Relaxed surfaces of Sc4FeAl3 (Im-3m)

Miller indices refer to the conventional cell with roughly a = 6.7 Å. A slab's termination, or an adsorbate's site, needn't be the most stable one. Unless it was free, the lattice is the bulk crystal's, which may come from another functional.

A (110) slab (9 Al, 3 Fe and 12 Sc atoms, net moment 2.6 μB), relaxed in r2SCAN with the first 8 atoms held:
24
Lattice="5.7908 0 0 -1.9303 5.4596 0 0 0 26.7204" pbc="T T F"
Al 0 0 12.178
Sc 2.895 0 12.178
Sc -0.965 2.73 12.178
Fe 1.93 2.73 12.178
Sc 0.965 1.365 14.542
Al 3.861 1.365 14.542
Al 0 4.095 14.542
Sc 2.895 4.095 14.542
Sc 4.592 2.883 7.284
Sc 2.945 0.029 7.364
Al 1.666 2.647 7.426
Fe 0.015 0.226 7.808
Al 3.99 1.366 9.718
Al -0.056 4.048 9.684
Sc 2.838 4.054 9.835
Sc 1.062 1.351 9.913
Sc 1.147 5.318 16.835
Sc 4.775 2.822 16.937
Al 1.886 2.465 17.032
Fe 0.266 0.18 17.105
Al 3.418 1.36 19.247
Sc 2.861 4.188 19.284
Al -0.127 4.582 19.254
Sc 0.525 1.706 19.465

A (211) slab (12 Al, 4 Fe and 16 Sc atoms, net moment 1.9 μB), relaxed in r2SCAN with the first 12 atoms held:
32
Lattice="5.7908 0 0 0 9.4563 0 0 0 25.8192" pbc="T T F"
Fe 1.93 0 11.545
Sc 4.826 0 11.545
Al 1.93 4.728 11.545
Sc 4.826 4.728 11.545
Al 0 2.364 12.91
Sc 2.895 2.364 12.91
Al 0 7.092 12.91
Sc 2.895 7.092 12.91
Sc 0.965 0 14.275
Al 3.861 0 14.275
Sc 0.965 4.728 14.275
Fe 3.861 4.728 14.275
Sc 5.521 3.122 7.566
Al 5.189 6.524 7.864
Sc 2.76 4.811 8.758
Al 0.02 9.454 8.75
Sc 2.93 9.455 8.81
Fe 5.747 4.625 9.257
Al 4.054 2.465 9.991
Al 3.936 7.095 10.145
Sc 1.147 2.312 10.186
Sc 1.077 7.143 10.206
Sc 4.714 2.415 15.613
Sc 4.644 7.04 15.633
Al 1.855 2.367 15.674
Al 1.737 7.194 15.829
Fe 0.044 9.353 16.562
Sc 2.861 4.727 17.009
Sc 3.03 0.083 17.062
Al 5.771 4.725 17.069
Al 0.602 1.796 17.956
Sc 0.27 7.85 18.253

A (100) slab (12 Al, 4 Fe and 16 Sc atoms, net moment 4 μB), relaxed in r2SCAN with the first 16 atoms held:
32
Lattice="6.6866 0 0 0 6.6866 0 0 0 26.6016" pbc="T T F"
Al 0 0 10.793
Al 3.343 0 10.793
Al 0 3.343 10.793
Fe 3.343 3.343 10.793
Sc 1.672 1.672 12.465
Sc 5.015 1.672 12.465
Sc 1.672 5.015 12.465
Sc 5.015 5.015 12.465
Fe 0 0 14.137
Al 3.343 0 14.137
Al 0 3.343 14.137
Al 3.343 3.343 14.137
Sc 1.672 1.672 15.808
Sc 5.015 1.672 15.808
Sc 1.672 5.015 15.808
Sc 5.015 5.015 15.808
Al 3.343 3.343 7.446
Al 3.343 0 7.494
Al 0 3.343 7.494
Fe 0 0 7.694
Sc 1.698 1.698 9.1
Sc 4.989 1.698 9.1
Sc 1.698 4.989 9.1
Sc 4.989 4.989 9.1
Al 0 0 17.531
Al 3.343 0 17.526
Al 0 3.343 17.526
Fe 3.343 3.343 17.612
Sc 1.724 1.724 19.119
Sc 4.963 1.724 19.119
Sc 1.724 4.963 19.119
Sc 4.963 4.963 19.119

A (321) slab (18 Al, 6 Fe and 24 Sc atoms, net moment 5.2 μB), relaxed in r2SCAN with the first 16 atoms held:
48
Lattice="5.7908 0 0 -1.9303 14.4448 0 0 0 24.7289" pbc="T T F"
Sc 0.965 3.611 11.024
Al 3.861 3.611 11.024
Al 0 10.834 11.024
Sc 2.895 10.834 11.024
Al 1.93 1.032 11.918
Sc 4.826 1.032 11.918
Sc 0.965 8.254 11.918
Fe 3.861 8.254 11.918
Al 1.93 5.675 12.811
Sc 4.826 5.675 12.811
Sc 0.965 12.897 12.811
Al 3.861 12.897 12.811
Fe 0 3.095 13.705
Sc 2.895 3.095 13.705
Sc -0.965 10.318 13.705
Al 1.93 10.318 13.705
Sc 0.95 6.589 7.438
Sc 2.902 13.965 7.451
Al 3.815 6.58 7.583
Al 0.026 13.935 7.634
Sc 4.886 4.044 8.244
Sc 0.906 11.288 8.245
Al 3.763 11.403 8.365
Fe 1.838 4.379 8.683
Al 0.248 1.58 9.047
Al 1.968 8.752 9.119
Sc 3.11 1.506 9.262
Sc -0.968 8.753 9.274
Fe 1.881 13.236 9.795
Al 0.009 6.107 10.062
Sc 2.889 6.215 10.21
Sc -1.008 13.437 10.177
Sc 2.973 7.749 14.437
Sc 0.96 0.49 14.514
Al 3.869 0.426 14.704
Al 0.116 7.748 14.671
Fe 0.193 12.436 15.161
Sc 0.926 5.052 15.561
Al 3.782 5.284 15.576
Sc 3.053 12.305 15.601
Sc 4.635 2.741 16.39
Al 1.712 2.391 16.471
Al 3.664 9.6 16.475
Sc 0.77 10.049 16.476
Fe 1.906 7.478 16.73
Al 5.587 0.192 17.141
Sc 0.733 14.015 17.175
Sc -0.799 7.199 17.271
